Relaxed structures from a DFT study of these cases:
- (ethylcyclopentadienyl)(pyrrolyl)ruthenium adsorbed on a full inhibitor layer of (dimethylamino)trimethylsilane (bound by SiMe3(NMe2) → SiC5H14N* + ½ H2; 1.9 per nm²) on bare Ru(0001)
- the reaction Ru(EtCp)(NC4H4) → Ru(EtCp)* + NC4H4* (Ru(EtCp)(NC4H4) = (ethylcyclopentadienyl)(pyrrolyl)ruthenium) at a full inhibitor layer of (dimethylamino)trimethylsilane (bound by SiMe3(NMe2) → SiC5H14N* + ½ H2; 1.9 per nm²) on bare Ru(0001)
- the reaction Ru(EtCp)(NC4H4) → C11H12NRu* + H* (by C-H scission; Ru(EtCp)(NC4H4) = (ethylcyclopentadienyl)(pyrrolyl)ruthenium) at a full inhibitor layer of (dimethylamino)trimethylsilane (bound by SiMe3(NMe2) → SiC5H14N* + ½ H2; 1.9 per nm²) on bare Ru(0001)
- the reaction [C5H14NSi]* + Ru(EtCp)(NC4H4) → EtCp* + [C5H14NSi]Ru(NC4H4)* (Ru(EtCp)(NC4H4) = (ethylcyclopentadienyl)(pyrrolyl)ruthenium) at a full inhibitor layer of (dimethylamino)trimethylsilane (bound by SiMe3(NMe2) → SiC5H14N* + ½ H2; 1.9 per nm²) on bare Ru(0001)
- (ethylcyclopentadienyl)(pyrrolyl)ruthenium adsorbed on a full inhibitor layer of (dimethylamino)trimethylsilane (bound by SiMe3(NMe2) → SiC5H14N* + ½ H2; 1.9 per nm²), less one molecule per cell, on bare Ru(0001)
- the reaction Ru(EtCp)(NC4H4) → Ru(EtCp)* + NC4H4* (Ru(EtCp)(NC4H4) = (ethylcyclopentadienyl)(pyrrolyl)ruthenium) at a full inhibitor layer of (dimethylamino)trimethylsilane (bound by SiMe3(NMe2) → SiC5H14N* + ½ H2; 1.9 per nm²), less one molecule per cell, on bare Ru(0001)

They can include metastable forms and reference structures, such as a clean host or a free molecule. Learned potentials proposed many of the starting structures, and made any amorphous part.

A slab (C26H55N4Ru101Si3), relaxed in r2SCAN+rVV10 with the first 50 atoms held:
189
Lattice="13.485 0 0 -6.7425 11.6784 0 0 0 30" pbc="T T F"
Ru 0 1.557 6
Ru 2.697 1.557 6
Ru 5.394 1.557 6
Ru 8.091 1.557 6
Ru 10.788 1.557 6
Ru -1.349 3.893 6
Ru 1.348 3.893 6
Ru 4.045 3.893 6
Ru 6.742 3.893 6
Ru 9.439 3.893 6
Ru -2.697 6.229 6
Ru 0 6.229 6
Ru 2.697 6.229 6
Ru 5.394 6.229 6
Ru 8.091 6.229 6
Ru -4.046 8.564 6
Ru -1.349 8.564 6
Ru 1.348 8.564 6
Ru 4.045 8.564 6
Ru 6.742 8.564 6
Ru -5.394 10.9 6
Ru -2.697 10.9 6
Ru 0 10.9 6
Ru 2.697 10.9 6
Ru 5.394 10.9 6
Ru 1.348 0.779 8.126
Ru 4.045 0.779 8.126
Ru 6.742 0.779 8.126
Ru 9.439 0.779 8.126
Ru 12.136 0.779 8.126
Ru 0 3.114 8.126
Ru 2.697 3.114 8.126
Ru 5.394 3.114 8.126
Ru 8.091 3.114 8.126
Ru 10.788 3.114 8.126
Ru -1.349 5.45 8.126
Ru 1.348 5.45 8.126
Ru 4.045 5.45 8.126
Ru 6.742 5.45 8.126
Ru 9.439 5.45 8.126
Ru -2.697 7.786 8.126
Ru 0 7.786 8.126
Ru 2.697 7.786 8.126
Ru 5.394 7.786 8.126
Ru 8.091 7.786 8.126
Ru -4.046 10.121 8.126
Ru -1.349 10.121 8.126
Ru 1.348 10.121 8.126
Ru 4.045 10.121 8.126
Ru 6.742 10.121 8.126
Ru 2.699 1.556 10.245
Ru 5.395 1.563 10.248
Ru 10.785 1.565 10.245
Ru 4.034 3.893 10.248
Ru 6.742 3.894 10.241
Ru -0.003 6.228 10.228
Ru 2.697 6.222 10.247
Ru 1.354 8.559 10.243
Ru 6.735 8.568 10.236
Ru -5.373 10.885 10.233
Ru 0.018 10.892 10.239
Ru 5.399 10.892 10.237
Ru 0.009 1.561 10.257
Ru 8.104 1.557 10.272
Ru -1.354 3.893 10.26
Ru 1.351 3.9 10.256
Ru 9.439 3.89 10.252
Ru -2.7 6.231 10.252
Ru 5.401 6.233 10.266
Ru 8.071 6.233 10.252
Ru -4.058 8.572 10.273
Ru -1.335 8.57 10.263
Ru 4.039 8.561 10.258
Ru -2.695 10.888 10.257
Ru 2.702 10.904 10.258
Ru 1.366 0.759 12.3
Ru 4.062 0.809 12.288
Ru 6.749 0.755 12.313
Ru 12.15 0.794 12.26
Ru -0.074 3.075 12.314
Ru 5.352 3.087 12.271
Ru 8.096 3.108 12.288
Ru 10.815 3.131 12.29
Ru -1.345 5.428 12.282
Ru 4.012 5.457 12.302
Ru 9.435 5.465 12.305
Ru 8.096 7.73 12.341
Ru -2.696 7.835 12.281
Ru 2.714 7.784 12.3
Ru 5.361 7.795 12.298
Ru -1.362 10.134 12.294
Ru 4.056 10.071 12.278
Ru 6.767 10.112 12.302
Ru 1.367 10.16 12.349
Ru 9.506 0.794 12.379
Ru 2.787 3.052 12.389
Ru 6.696 5.393 12.367
Ru 1.354 5.57 12.357
Ru -0.01 7.755 12.352
Ru -4.059 10.155 12.414
C -5.214 10.931 14.124
H 1.292 0.383 14.19
H 6.895 0.448 14.187
Ru 1.379 3.989 14.168
H 9.353 5.88 14.223
C 8.827 6.901 14.175
H 7.24 10.443 14.237
C 0.603 11.054 14.153
H 12.034 0.652 14.289
H 7.074 3.04 14.45
H -2.125 6.49 14.448
N -0.332 7.641 14.404
H 4.539 10.699 14.493
H 8.499 4.107 14.648
N 6.645 5.103 14.604
H -3.913 7.564 14.616
H -0.207 10.434 14.568
H -2.37 11.644 14.615
N 9.953 0.683 14.712
H 10.72 2.651 14.7
H 5.29 7.841 14.724
C 11.267 0.058 14.845
H 4.926 3.893 14.847
H 4.605 5.631 14.835
C 7.466 3.942 14.96
C -1.446 7.119 15.011
H 1.342 8.672 15.103
H -1.366 4.364 15.226
C 5.311 4.868 15.17
H -0.316 1.877 15.267
C 10.083 2.012 15.331
Si 7.392 6.59 15.302
H 9.114 2.473 15.433
C 0.399 8.241 15.373
C 6.064 7.88 15.506
H 6.501 8.877 15.46
Si 1.897 11.346 15.467
H 5.001 1.275 15.629
C 0.172 2.775 15.602
C -0.385 4.09 15.581
C 4.521 0.287 15.656
H 3.285 9.23 15.677
H 11.62 0.077 15.885
H -3.093 8.981 15.911
H 7.443 3.743 16.04
Si -4.69 10.833 15.96
C 0.59 4.977 16.095
H -1.52 11.254 16.122
H 2.175 2.037 16.243
C 1.479 2.858 16.152
H 0.491 6.04 16.208
H 3.167 6.564 16.169
H 10.548 1.942 16.324
H 5.367 4.882 16.265
C 2.792 9.945 16.337
N 3.26 0.346 16.352
C -1.431 7.407 16.366
C 1.728 4.218 16.477
H 5.563 7.767 16.472
H -4.653 8.375 16.458
C -3.979 9.222 16.496
H 7.269 1.489 16.557
C -0.253 8.147 16.6
H 6.473 10.541 16.793
C 7.87 0.638 16.881
H 3.769 4.17 17.041
H 2.106 9.397 16.982
H 3.554 10.39 16.985
H 0.24 0.538 17.053
H 8.879 5.563 17.061
C 7.927 6.1 17.052
H -2.164 7.097 17.094
C -6.169 11.177 17.069
C 3.075 6.232 17.206
C 2.866 4.727 17.293
H 0.456 11.636 17.414
H 7.177 5.459 17.529
H -3.656 9.335 17.537
H 8.614 0.993 17.599
H 2.225 6.765 17.635
H 0.098 8.519 17.552
C 3.462 0.7 17.746
H 8.038 6.974 17.694
H 4.009 1.65 17.809
H 3.971 6.536 17.753
H -5.913 10.923 18.101
H 2.511 0.835 18.262
H 2.647 4.459 18.336
H -2.689 11.626 18.293

A slab (C26H55N4Ru101Si3), relaxed in r2SCAN+rVV10 with the first 50 atoms held:
189
Lattice="13.485 0 0 -6.7425 11.6784 0 0 0 30" pbc="T T F"
Ru 0 1.557 6
Ru 2.697 1.557 6
Ru 5.394 1.557 6
Ru 8.091 1.557 6
Ru 10.788 1.557 6
Ru -1.349 3.893 6
Ru 1.348 3.893 6
Ru 4.045 3.893 6
Ru 6.742 3.893 6
Ru 9.439 3.893 6
Ru -2.697 6.229 6
Ru 0 6.229 6
Ru 2.697 6.229 6
Ru 5.394 6.229 6
Ru 8.091 6.229 6
Ru -4.046 8.564 6
Ru -1.349 8.564 6
Ru 1.348 8.564 6
Ru 4.045 8.564 6
Ru 6.742 8.564 6
Ru -5.394 10.9 6
Ru -2.697 10.9 6
Ru 0 10.9 6
Ru 2.697 10.9 6
Ru 5.394 10.9 6
Ru 1.348 0.779 8.126
Ru 4.045 0.779 8.126
Ru 6.742 0.779 8.126
Ru 9.439 0.779 8.126
Ru 12.136 0.779 8.126
Ru 0 3.114 8.126
Ru 2.697 3.114 8.126
Ru 5.394 3.114 8.126
Ru 8.091 3.114 8.126
Ru 10.788 3.114 8.126
Ru -1.349 5.45 8.126
Ru 1.348 5.45 8.126
Ru 4.045 5.45 8.126
Ru 6.742 5.45 8.126
Ru 9.439 5.45 8.126
Ru -2.697 7.786 8.126
Ru 0 7.786 8.126
Ru 2.697 7.786 8.126
Ru 5.394 7.786 8.126
Ru 8.091 7.786 8.126
Ru -4.046 10.121 8.126
Ru -1.349 10.121 8.126
Ru 1.348 10.121 8.126
Ru 4.045 10.121 8.126
Ru 6.742 10.121 8.126
Ru 0.008 1.544 10.237
Ru 10.789 1.558 10.247
Ru 1.356 3.895 10.236
Ru 9.435 3.886 10.241
Ru -0.01 6.226 10.228
Ru 2.699 6.233 10.208
Ru 1.35 8.555 10.234
Ru 4.045 8.568 10.249
Ru 6.739 8.571 10.244
Ru -5.371 10.885 10.234
Ru 0.014 10.89 10.238
Ru 2.702 1.565 10.263
Ru 5.399 1.566 10.264
Ru 8.095 1.558 10.263
Ru -1.347 3.902 10.259
Ru 4.036 3.887 10.269
Ru 6.748 3.901 10.265
Ru -2.695 6.228 10.254
Ru 5.41 6.234 10.251
Ru 8.078 6.228 10.259
Ru -4.055 8.573 10.267
Ru -1.347 8.563 10.265
Ru -2.699 10.896 10.261
Ru 2.701 10.908 10.258
Ru 5.397 10.899 10.258
Ru 6.738 0.744 12.315
Ru 1.361 0.76 12.31
Ru 4.057 0.821 12.298
Ru 12.151 0.799 12.271
Ru -0.063 3.074 12.296
Ru 5.37 3.101 12.296
Ru 8.088 3.117 12.289
Ru 10.812 3.134 12.272
Ru -1.302 5.41 12.329
Ru 9.447 5.445 12.315
Ru 1.364 5.503 12.308
Ru 4.02 5.452 12.279
Ru -2.705 7.806 12.291
Ru 2.707 7.795 12.271
Ru 5.386 7.815 12.272
Ru -1.366 10.127 12.292
Ru 1.355 10.148 12.317
Ru 4.061 10.089 12.3
Ru 6.761 10.122 12.328
Ru 9.479 0.814 12.37
Ru 2.716 3.114 12.362
Ru 6.687 5.442 12.393
Ru 8.115 7.729 12.351
Ru 0.013 7.77 12.362
Ru -4.038 10.157 12.414
C 8.988 6.833 14.111
C -5.104 10.951 14.129
H 1.388 0.409 14.177
H 9.392 5.742 14.183
C 0.66 10.893 14.188
H 6.954 0.259 14.272
Ru 0.907 4.379 14.272
H 7.364 10.456 14.279
N 0.08 7.788 14.449
H 4.207 5.491 14.505
H 4.886 7.156 14.528
H -3.657 7.398 14.544
H 9.134 3.019 14.596
H 4.236 9.867 14.59
H -0.108 10.24 14.623
H 4.564 0.045 14.652
H 11.634 0.414 14.695
N 9.589 0.962 14.66
H 11.297 2.154 14.699
N 6.321 5.578 14.683
H 2.164 7.467 14.729
H 5.566 3.609 14.766
H 7.752 1.95 14.932
C 4.99 6.147 14.94
H -1.933 8.235 14.929
C 10.969 1.19 15.094
H -0.164 1.788 15.138
C 8.809 2.112 15.133
H 7.274 3.785 15.205
C 1.227 7.762 15.188
H 6.364 8.787 15.243
C 6.299 4.239 15.292
C -0.931 8.111 15.305
Si 2.128 11.104 15.313
Si 7.63 6.636 15.377
H -1.705 4.003 15.539
C 3.606 9.97 15.49
H 5.107 1.457 15.57
C 0.147 2.726 15.562
C 4.647 0.464 15.665
C -0.656 3.889 15.762
H 3.323 8.967 15.794
H 2.316 2.359 15.889
C 1.477 3.036 15.958
H 4.783 6.188 16.015
C 6.781 8.159 16.032
Si -4.537 10.956 15.959
H -3.905 8.483 16.089
H 11.06 1.208 16.191
H 8.949 2.278 16.211
H -1.402 11.497 16.23
N 3.344 0.56 16.282
C 0.182 4.909 16.298
H 4.244 10.389 16.276
H 6.015 4.29 16.353
C 1.5 4.377 16.44
H -0.131 5.912 16.545
C 0.957 8.09 16.509
H -2.612 9.584 16.515
H 8.875 4.833 16.607
C -0.435 8.305 16.589
H 7.482 8.746 16.618
C -3.685 9.416 16.594
H 6.526 10.925 16.55
H 5.97 7.877 16.706
H 3.568 4.49 16.834
H 2.76 6.057 16.757
C 8.373 5.767 16.87
C -6.057 11.338 17.005
H 7.493 0.509 17.113
H 0.535 0.735 17.114
C 2.658 5.03 17.109
C 1.58 11.479 17.075
H 9.131 6.429 17.299
H 1.666 8.126 17.324
H -1.005 8.545 17.474
H 1.242 10.556 17.549
C 3.466 1.051 17.645
H 3.969 2.027 17.643
H 9.143 0.204 17.677
H 7.643 5.553 17.654
H -3.92 9.288 17.656
H -5.97 10.908 18.006
H 2.488 1.186 18.106
H 4.063 0.379 18.283
C 2.49 5.034 18.63
H 1.603 5.602 18.914
H 2.375 4.018 19.013
H 3.356 5.487 19.118

A slab (C15H42N3Ru100Si3), relaxed in r2SCAN+rVV10 with the first 50 atoms held:
163
Lattice="13.485 0 0 -6.7425 11.6784 0 0 0 25" pbc="T T F"
Ru 0 1.557 6
Ru 2.697 1.557 6
Ru 5.394 1.557 6
Ru 8.091 1.557 6
Ru 10.788 1.557 6
Ru -1.349 3.893 6
Ru 1.348 3.893 6
Ru 4.045 3.893 6
Ru 6.742 3.893 6
Ru 9.439 3.893 6
Ru -2.697 6.229 6
Ru 0 6.229 6
Ru 2.697 6.229 6
Ru 5.394 6.229 6
Ru 8.091 6.229 6
Ru -4.046 8.564 6
Ru -1.349 8.564 6
Ru 1.348 8.564 6
Ru 4.045 8.564 6
Ru 6.742 8.564 6
Ru -5.394 10.9 6
Ru -2.697 10.9 6
Ru 0 10.9 6
Ru 2.697 10.9 6
Ru 5.394 10.9 6
Ru 1.348 0.779 8.126
Ru 4.045 0.779 8.126
Ru 6.742 0.779 8.126
Ru 9.439 0.779 8.126
Ru 12.136 0.779 8.126
Ru 0 3.114 8.126
Ru 2.697 3.114 8.126
Ru 5.394 3.114 8.126
Ru 8.091 3.114 8.126
Ru 10.788 3.114 8.126
Ru -1.349 5.45 8.126
Ru 1.348 5.45 8.126
Ru 4.045 5.45 8.126
Ru 6.742 5.45 8.126
Ru 9.439 5.45 8.126
Ru -2.697 7.786 8.126
Ru 0 7.786 8.126
Ru 2.697 7.786 8.126
Ru 5.394 7.786 8.126
Ru 8.091 7.786 8.126
Ru -4.046 10.121 8.126
Ru -1.349 10.121 8.126
Ru 1.348 10.121 8.126
Ru 4.045 10.121 8.126
Ru 6.742 10.121 8.126
Ru -0.007 1.568 10.241
Ru 1.35 3.897 10.246
Ru 9.438 3.886 10.246
Ru -2.69 6.229 10.249
Ru 1.351 8.555 10.238
Ru 4.044 8.56 10.244
Ru 6.736 8.562 10.231
Ru -5.378 10.893 10.212
Ru 0.008 10.894 10.223
Ru 2.701 10.901 10.244
Ru 5.391 10.9 10.242
Ru 2.705 1.558 10.259
Ru 5.388 1.561 10.269
Ru 8.102 1.556 10.275
Ru 10.781 1.56 10.26
Ru -1.35 3.897 10.252
Ru 4.049 3.893 10.251
Ru 6.743 3.902 10.266
Ru -0.001 6.228 10.254
Ru 2.696 6.227 10.251
Ru 5.403 6.229 10.257
Ru 8.078 6.231 10.252
Ru -4.053 8.574 10.251
Ru -1.348 8.567 10.268
Ru -2.688 10.902 10.285
Ru 1.32 0.778 12.272
Ru 6.749 0.778 12.312
Ru 12.131 0.808 12.276
Ru -0.018 3.138 12.292
Ru 2.693 3.145 12.3
Ru 5.398 3.117 12.286
Ru 8.101 3.108 12.29
Ru 10.809 3.123 12.297
Ru -1.316 5.439 12.304
Ru 1.349 5.462 12.306
Ru 4.032 5.456 12.289
Ru 9.462 5.458 12.302
Ru 8.127 7.744 12.333
Ru -2.7 7.807 12.307
Ru 0.011 7.752 12.3
Ru 2.699 7.773 12.293
Ru 5.38 7.806 12.282
Ru -1.31 10.106 12.332
Ru 1.355 10.115 12.317
Ru 4.067 10.077 12.272
Ru 6.754 10.109 12.299
Ru 4.032 0.82 12.404
Ru 9.495 0.752 12.399
Ru 6.708 5.445 12.408
Ru -4.079 10.157 12.351
C 0.339 10.917 14.015
C -5.279 10.979 13.991
H 1.021 0.387 14.073
C 9.167 6.953 14.059
H 6.844 0.361 14.168
H 9.523 5.855 14.182
H 7.322 10.388 14.344
H -0.549 10.375 14.417
H -3.451 7.513 14.471
H 3.436 3.089 14.589
H 1.887 2.224 14.66
H 6.704 3.402 14.721
N 6.713 5.5 14.749
H 4.605 10.811 14.744
N 9.666 0.436 14.754
H 11.733 0.866 14.808
H 3.27 8.868 14.782
N 3.63 1.005 14.879
H 8.302 4.126 14.913
H 4.742 4.783 14.906
H 4.872 6.542 14.946
H 6.049 8.639 14.949
H 9.985 2.508 14.951
C 2.893 2.267 15.085
H -2.336 9.468 15.108
C 11.039 0.091 15.169
H 8.307 1.985 15.159
C 7.255 4.213 15.21
Si 1.741 10.82 15.249
H 5.474 1.925 15.29
C 5.342 5.617 15.283
Si 7.783 6.85 15.311
C 9.341 1.731 15.378
Si -4.081 11.25 15.385
H 5.428 0.191 15.632
H 1.775 8.406 15.574
C 2.559 9.171 15.556
C 4.858 1.111 15.679
C 6.707 8.308 15.757
C -2.983 9.838 15.906
H 7.334 9.151 16.051
H 2.813 2.52 16.151
H -3.624 9.009 16.214
H 11.121 0.043 16.266
H 7.175 4.102 16.301
H 5.34 5.58 16.383
H 9.488 1.702 16.466
H 3.062 9.17 16.528
H 6.099 8.042 16.627
H 0.938 0.814 16.722
H 4.627 1.326 16.734
H -2.377 10.111 16.774
C 1.711 0.071 16.932
H 9.26 5.523 16.864
H 7.307 0.572 16.988
C 8.535 6.333 16.962
C 1.09 11.295 16.956
H 0.392 10.519 17.285
H 9.062 7.188 17.397
H -5.524 10.878 17.371
H 2.373 0.483 17.701
H 7.774 6.027 17.685
H 1.898 11.331 17.692

A slab (C15H42N3Ru100Si3), relaxed in r2SCAN+rVV10 with the first 50 atoms held:
163
Lattice="13.485 0 0 -6.7425 11.6784 0 0 0 25" pbc="T T F"
Ru 0 1.557 6
Ru 2.697 1.557 6
Ru 5.394 1.557 6
Ru 8.091 1.557 6
Ru 10.788 1.557 6
Ru -1.349 3.893 6
Ru 1.348 3.893 6
Ru 4.045 3.893 6
Ru 6.742 3.893 6
Ru 9.439 3.893 6
Ru -2.697 6.229 6
Ru 0 6.229 6
Ru 2.697 6.229 6
Ru 5.394 6.229 6
Ru 8.091 6.229 6
Ru -4.046 8.564 6
Ru -1.349 8.564 6
Ru 1.348 8.564 6
Ru 4.045 8.564 6
Ru 6.742 8.564 6
Ru -5.394 10.9 6
Ru -2.697 10.9 6
Ru 0 10.9 6
Ru 2.697 10.9 6
Ru 5.394 10.9 6
Ru 1.348 0.779 8.126
Ru 4.045 0.779 8.126
Ru 6.742 0.779 8.126
Ru 9.439 0.779 8.126
Ru 12.136 0.779 8.126
Ru 0 3.114 8.126
Ru 2.697 3.114 8.126
Ru 5.394 3.114 8.126
Ru 8.091 3.114 8.126
Ru 10.788 3.114 8.126
Ru -1.349 5.45 8.126
Ru 1.348 5.45 8.126
Ru 4.045 5.45 8.126
Ru 6.742 5.45 8.126
Ru 9.439 5.45 8.126
Ru -2.697 7.786 8.126
Ru 0 7.786 8.126
Ru 2.697 7.786 8.126
Ru 5.394 7.786 8.126
Ru 8.091 7.786 8.126
Ru -4.046 10.121 8.126
Ru -1.349 10.121 8.126
Ru 1.348 10.121 8.126
Ru 4.045 10.121 8.126
Ru 6.742 10.121 8.126
Ru 5.395 1.563 10.248
Ru 10.783 1.563 10.236
Ru -2.689 6.217 10.247
Ru 0.002 6.229 10.246
Ru 2.7 6.228 10.25
Ru 5.398 6.232 10.249
Ru 8.085 6.236 10.246
Ru -1.337 8.56 10.232
Ru 4.047 8.565 10.248
Ru 6.736 8.563 10.239
Ru -5.386 10.892 10.248
Ru -0.008 1.569 10.254
Ru 2.7 1.562 10.266
Ru 8.093 1.56 10.252
Ru -1.345 3.884 10.262
Ru 1.349 3.89 10.257
Ru 4.048 3.889 10.259
Ru 6.747 3.892 10.251
Ru 9.442 3.888 10.259
Ru -4.052 8.569 10.25
Ru 1.346 8.569 10.262
Ru -2.693 10.884 10.258
Ru 0.007 10.885 10.255
Ru 2.69 10.897 10.252
Ru 5.386 10.915 10.257
Ru 1.34 0.75 12.297
Ru 4.049 0.766 12.31
Ru 6.729 0.792 12.305
Ru 9.462 0.795 12.288
Ru 12.176 0.763 12.34
Ru 2.733 3.137 12.304
Ru 8.102 3.112 12.306
Ru 10.77 3.1 12.302
Ru 5.404 3.151 12.305
Ru 6.709 5.423 12.299
Ru -1.317 5.452 12.286
Ru 1.36 5.492 12.283
Ru 4.058 5.452 12.301
Ru 9.431 5.451 12.319
Ru -2.7 7.774 12.301
Ru -0.001 7.766 12.289
Ru 2.722 7.762 12.296
Ru 5.39 7.781 12.3
Ru -4.052 10.125 12.304
Ru 4.057 10.102 12.282
Ru 6.724 10.091 12.291
Ru -1.337 10.166 12.336
Ru 0.021 3.156 12.404
Ru 8.139 7.766 12.35
Ru 1.387 10.095 12.407
C 9.327 7.069 14.013
C -0.18 0.364 14.117
C -1.146 11.444 14.072
H 0.967 0.446 14.195
H 6.342 0.644 14.194
H 9.367 5.942 14.227
H -3.085 7.426 14.211
H 4.673 0.191 14.522
H 2.218 3.995 14.625
H 6.376 11.046 14.559
N 0.261 3.192 14.713
N 1.417 10.122 14.715
H 8.582 0.529 14.835
H 2.161 2.224 14.773
H 3.257 11.146 14.757
H 10.545 2.567 14.858
H -1.325 4.579 14.931
H 0.294 5.289 14.939
H -0.854 7.872 14.859
H 1.517 8.006 14.914
H 3.079 8.836 14.913
H -3.911 9.904 14.887
C 1.689 3.155 15.1
H 6.115 7.999 15.099
C 2.249 11.251 15.176
Si -0.603 1.721 15.327
C -0.301 4.435 15.28
C 2.042 8.895 15.263
Si -0.304 10.29 15.289
H 6.511 6.331 15.497
Si 8.547 7.751 15.588
H -5.513 10.189 15.563
C 11.119 2.179 15.707
C -0.972 8.594 15.673
C -4.605 9.599 15.685
C 6.724 7.372 15.758
H 10.316 5.432 15.9
H -2.037 8.649 15.911
H 10.596 1.298 16.083
H 1.811 3.251 16.187
H 2.322 11.264 16.273
H -0.289 4.416 16.38
H 2.045 8.915 16.363
H 11.105 2.924 16.508
H -0.467 8.206 16.564
H -4.144 9.877 16.637
H 6.397 7.534 16.792
H 6.796 0.538 16.871
H 1.17 0.891 16.902
C 10.044 5.737 16.909
N -4.053 7.045 16.917
C -0.278 11.179 16.947
C 0.142 1.247 16.99
H 9.387 4.956 17.328
H -1.3 11.189 17.34
H 13.034 0.43 17.412
H -2.521 5.743 17.51
H 0.123 2.066 17.714
H 0.346 10.67 17.687
C 9.093 7.462 18.262
H -4.87 8.444 18.258
H 8.403 6.761 18.757
H -3.492 7.533 18.887

A slab (C26H55N4Ru101Si3), relaxed in r2SCAN+rVV10 with the first 50 atoms held:
189
Lattice="13.485 0 0 -6.7425 11.6784 0 0 0 30" pbc="T T F"
Ru 0 1.557 6
Ru 2.697 1.557 6
Ru 5.394 1.557 6
Ru 8.091 1.557 6
Ru 10.788 1.557 6
Ru -1.349 3.893 6
Ru 1.348 3.893 6
Ru 4.045 3.893 6
Ru 6.742 3.893 6
Ru 9.439 3.893 6
Ru -2.697 6.229 6
Ru 0 6.229 6
Ru 2.697 6.229 6
Ru 5.394 6.229 6
Ru 8.091 6.229 6
Ru -4.046 8.564 6
Ru -1.349 8.564 6
Ru 1.348 8.564 6
Ru 4.045 8.564 6
Ru 6.742 8.564 6
Ru -5.394 10.9 6
Ru -2.697 10.9 6
Ru 0 10.9 6
Ru 2.697 10.9 6
Ru 5.394 10.9 6
Ru 1.348 0.779 8.126
Ru 4.045 0.779 8.126
Ru 6.742 0.779 8.126
Ru 9.439 0.779 8.126
Ru 12.136 0.779 8.126
Ru 0 3.114 8.126
Ru 2.697 3.114 8.126
Ru 5.394 3.114 8.126
Ru 8.091 3.114 8.126
Ru 10.788 3.114 8.126
Ru -1.349 5.45 8.126
Ru 1.348 5.45 8.126
Ru 4.045 5.45 8.126
Ru 6.742 5.45 8.126
Ru 9.439 5.45 8.126
Ru -2.697 7.786 8.126
Ru 0 7.786 8.126
Ru 2.697 7.786 8.126
Ru 5.394 7.786 8.126
Ru 8.091 7.786 8.126
Ru -4.046 10.121 8.126
Ru -1.349 10.121 8.126
Ru 1.348 10.121 8.126
Ru 4.045 10.121 8.126
Ru 6.742 10.121 8.126
Ru 2.689 1.558 10.247
Ru 5.401 1.552 10.23
Ru -1.338 3.885 10.25
Ru 4.038 3.873 10.228
Ru 6.747 3.889 10.247
Ru -2.694 6.224 10.25
Ru 2.682 6.232 10.221
Ru 8.088 6.237 10.231
Ru -4.052 8.573 10.244
Ru 4.045 8.562 10.247
Ru 6.739 8.572 10.233
Ru -5.4 10.905 10.245
Ru 0.009 1.566 10.259
Ru 8.087 1.557 10.254
Ru 10.794 1.558 10.257
Ru 1.345 3.877 10.27
Ru 9.429 3.897 10.273
Ru -0.003 6.225 10.26
Ru 5.418 6.236 10.25
Ru -1.34 8.577 10.262
Ru 1.348 8.572 10.253
Ru -2.685 10.889 10.268
Ru 0.008 10.891 10.263
Ru 2.697 10.895 10.251
Ru 5.396 10.916 10.261
Ru 4.092 5.467 12.246
Ru 1.385 0.761 12.297
Ru 4.061 0.79 12.289
Ru 6.721 0.79 12.275
Ru 9.438 0.779 12.267
Ru 5.39 3.142 12.302
Ru 10.79 3.101 12.283
Ru 6.684 5.441 12.347
Ru -1.315 5.462 12.27
Ru 1.334 5.483 12.268
Ru 9.4 5.485 12.292
Ru -2.706 7.764 12.296
Ru 0.012 7.759 12.293
Ru 2.72 7.772 12.266
Ru 5.41 7.791 12.3
Ru 8.129 7.782 12.344
Ru 4.076 10.091 12.275
Ru 6.744 10.108 12.281
Ru -4.07 10.166 12.302
Ru 12.145 0.744 12.366
Ru 8.113 3.12 12.38
Ru -1.336 10.13 12.376
Ru 1.391 10.105 12.387
Ru -0.055 3.139 12.458
Ru 2.773 3.159 12.467
H 1.421 2.338 13.317
H 7.294 2.499 14.114
C 9.273 7.154 14.071
H -3.124 7.475 14.236
H 10.822 3.33 14.344
C 3.376 3.849 14.353
H -1.847 4.962 14.366
H 2.542 5.954 14.391
H 9.251 6.066 14.368
H 9.197 0.388 14.472
C 12.145 0.401 14.502
Ru 5.301 4.862 14.478
H 0.56 7.21 14.475
C -1.381 10.071 14.532
H -3.935 10.204 14.453
N -0.554 3.321 14.726
C 7.897 3.253 14.684
H 3.7 9.892 14.711
N 1.593 10.144 14.676
H 5.903 11.129 14.744
H 11.114 0.278 14.844
H 3.901 1.195 14.842
C -1.866 3.946 14.812
C 3.184 5.205 14.844
H 2.778 8.392 14.837
H -2.176 9.385 14.847
H 7.487 0.385 14.937
H 0.388 5.179 14.894
H -1.679 11.061 14.88
H 6.079 8.638 15.024
H -5.572 10.524 15.031
H 5.584 1.603 15.053
N 7.202 4.375 15.135
C 2.799 9.44 15.145
C 1.697 11.547 15.084
H 1.888 1.181 15.285
C -4.662 9.966 15.251
C 4.206 3.208 15.385
H 1.362 3.815 15.447
C 0.365 4.23 15.43
Si 0.09 9.472 15.43
C 4.59 1.766 15.484
H 6.252 6.965 15.516
C 0.253 7.623 15.451
Si 8.467 8.135 15.475
Si -0.557 1.694 15.552
H 9.514 2.061 15.613
C 8.834 2.892 15.673
H -0.707 7.168 15.697
C 6.616 7.98 15.715
H -2.199 4.077 15.851
C 1.184 1.342 16.101
C 3.855 5.389 16.094
H 1.996 11.642 16.137
H -2.857 6.309 16.219
H 0.989 7.284 16.187
H 2.89 9.498 16.241
H -4.209 10.397 16.15
C 7.738 4.73 16.316
C 4.463 4.163 16.427
H 0.022 4.419 16.458
H 1.165 0.44 16.716
H 1.558 2.152 16.729
C 8.753 3.837 16.687
H 3.906 6.307 16.662
H 6.339 8.247 16.741
H 4.654 0.144 16.918
C 4.566 1.231 16.915
H 7.385 5.595 16.856
N -4.288 7.632 16.981
H 10.929 2.055 17.092
C -3.062 6.89 17.119
C 12.003 1.897 17.182
C 0.107 9.993 17.242
H 5.093 3.988 17.286
H -2.196 7.544 17.315
H 3.638 1.496 17.423
H 0.055 11.072 17.391
H 5.4 1.632 17.496
H 9.35 3.892 17.586
H 12.145 0.969 17.745
H -0.769 9.556 17.732
H -1.072 2.706 17.795
H 0.988 9.618 17.771
H -3.124 6.183 17.958
H 7.998 8.99 18.051
C -4.571 8.408 18.17
H -3.759 9.116 18.407
H 8.783 7.758 19.045
